Relaxed structures from a DFT study of the aqueous cleavage of the Si-Si bond of SiF-Si at a corner of a ten-atom cage cut from silicon and capped with H, as on a (111) face (a cluster model of silicon) by HF; 3 further explicit waters

They can include metastable forms and fragments. Learned potentials proposed many of the starting structures.

The reactants' complex (2 F, 22 H, 3 O and 10 Si atoms, singlet), relaxed in B3LYP-D4 in a continuum of water:
37
pbc="F F F"
F 2.901 0.399 -0.275
Si 1.283 0.799 -0.298
Si 0.366 0.054 -2.328
Si -1.911 0.633 -2.357
Si -2.125 2.963 -2.176
Si -1.179 3.696 -0.156
Si -2.267 2.657 1.645
Si -2.046 0.327 1.471
Si -2.99 -0.406 -0.549
Si 0.228 -0.264 1.511
Si 1.103 3.133 -0.115
F 3.364 -2.828 2.514
O 1.655 -3.756 -0.736
O 3.698 -2.287 0.191
O 1.187 -4.458 1.896
H 0.519 -1.424 -2.429
H 1.086 0.683 -3.469
H -2.508 0.167 -3.641
H -3.566 3.336 -2.214
H -1.443 3.623 -3.323
H -1.309 5.178 -0.043
H -3.71 3.024 1.633
H -1.678 3.127 2.93
H -2.732 -0.334 2.618
H -4.441 -0.072 -0.576
H -2.851 -1.884 -0.663
H 0.863 0.171 2.785
H 0.37 -1.737 1.383
H 1.727 3.583 1.159
H 1.82 3.778 -1.249
H 3.534 -1.341 0.019
H 1.361 -4.039 0.164
H 0.93 -3.212 -1.082
H 2.951 -2.777 -0.258
H 3.527 -2.561 1.532
H 1.909 -3.901 2.256
H 0.373 -4.051 2.231

The products' complex (2 F, 22 H, 3 O and 10 Si atoms, singlet), relaxed in B3LYP-D4 in a continuum of water:
37
pbc="F F F"
F -2.523 1.097 0.663
Si -0.899 1.293 0.86
Si -0.167 -0.767 1.73
Si 1.163 -2 0.234
Si 2.474 -0.684 -1.196
Si 1.093 0.713 -2.478
Si -0.255 -0.649 -3.838
Si -1.475 -2.282 -2.671
Si -0.134 -3.421 -1.115
Si -3.4 -1.384 -1.652
Si -0.184 2.204 -1.187
F -0.934 2.452 2.025
O 1.673 1.606 1.264
O -0.372 2.026 4.796
O 2.228 1.757 3.932
H -1.368 -1.571 2.094
H 0.6 -0.51 2.976
H 2.055 -2.87 1.058
H 3.161 -1.61 -2.143
H 3.526 0.076 -0.473
H 1.936 1.543 -3.389
H -1.193 0.197 -4.628
H 0.645 -1.342 -4.804
H -1.939 -3.282 -3.678
H -0.999 -4.284 -0.262
H 0.798 -4.315 -1.861
H -4.602 -2.09 -2.171
H -3.542 0.063 -1.955
H -1.381 2.64 -1.958
H 0.636 3.41 -0.89
H -3.353 -1.566 -0.179
H 2.087 2.378 0.851
H 1.894 1.687 2.227
H 1.336 1.896 4.336
H -0.571 2.775 5.378
H -0.754 2.267 3.934
H 2.739 2.545 4.171

An intermediate (2 F, 22 H, 3 O and 10 Si atoms, singlet), relaxed in B3LYP-D4 in a continuum of water:
37
pbc="F F F"
F 0.538 2.592 2.885
Si 0.306 1.469 1.666
Si -1.824 0.49 1.438
Si -2.155 -0.416 -0.707
Si -0.267 -1.581 -1.467
Si 1.573 -0.14 -1.658
Si 1.014 1.636 -3.084
Si -0.754 2.819 -2.096
Si -2.594 1.367 -2.166
Si -0.224 3.344 0.142
Si 2.182 0.79 0.415
F 0.733 0.216 2.97
O 0.906 -2.3 2.775
O 2.661 -3.081 1.066
O -1.329 -3.384 2.11
H -2.126 -0.564 2.45
H -2.863 1.547 1.619
H -3.32 -1.351 -0.668
H -0.563 -2.176 -2.802
H 0.053 -2.71 -0.547
H 2.732 -0.902 -2.211
H 0.629 1.13 -4.432
H 2.208 2.511 -3.26
H -1.054 4.029 -2.922
H -3.839 2.059 -1.725
H -2.828 0.869 -3.552
H 0.903 4.331 0.048
H -1.384 4.16 0.631
H 3.018 1.99 0.114
H 3.078 -0.17 1.125
H 3.298 -2.375 0.865
H 0.002 -2.697 2.497
H 0.834 -1.291 2.816
H 2.236 -3.28 0.215
H 1.605 -2.569 2.075
H -2.066 -2.758 2.212
H -1.32 -3.605 1.164

An intermediate (2 F, 22 H, 3 O and 10 Si atoms, singlet), relaxed in B3LYP-D4 in a continuum of water:
37
pbc="F F F"
F -1.982 -2.048 -0.997
Si -2.168 -0.761 0.014
Si -0.592 -0.88 1.762
Si 0.134 1.247 2.459
Si -1.531 2.836 2.002
Si -1.755 3.123 -0.316
Si 0.313 3.691 -1.273
Si 1.851 1.96 -0.914
Si 2.147 1.844 1.41
Si 1.145 -0.148 -1.734
Si -2.674 1.167 -1.243
F -3.595 -1.169 0.725
O -0.59 -4.5 -0.853
O 1.673 -4.247 0.277
O 3.04 -2.776 -1.159
H -1.268 -1.562 2.903
H 0.548 -1.731 1.336
H 0.33 1.166 3.938
H -1.162 4.134 2.633
H -2.829 2.398 2.592
H -2.747 4.212 -0.565
H 0.094 3.903 -2.734
H 0.718 5.013 -0.706
H 3.163 2.41 -1.482
H 3.172 0.822 1.774
H 2.6 3.138 2.001
H -0.141 -0.126 -0.896
H 0.508 0.347 -3.022
H -2.26 0.957 -2.653
H -4.161 1.291 -1.222
H 3.237 -3.216 -2.004
H -1.174 -5.129 -0.399
H -1.087 -3.66 -0.884
H 1.56 -3.798 1.135
H 0.734 -4.34 -0.149
H 2.478 -1.966 -1.402
H 2.273 -3.603 -0.356
